Relaxed surfaces of PbTaSe2 (P-6m2)

Miller indices refer to the conventional cell with roughly a = 3.5 Å, c = 9.0 Å. A slab's termination, or an adsorbate's site, needn't be the most stable one. Unless it was free, the lattice is the bulk crystal's, which may come from another functional.

A (0001) slab (2 Pb, 4 Se and 2 Ta atoms), relaxed in r2SCAN with the first 3 atoms held:
8
Lattice="3.4707 0 0 -1.7353 3.0057 0 0 0 30.029" pbc="T T F"
Pb 0 0 13.597
Se 0 2.004 16.432
Ta 0 0 18.088
Se 0 2.004 7.492
Ta 0 0 9.129
Se 0 2.004 10.794
Se 0 2.004 19.733
Pb 0 0 22.629
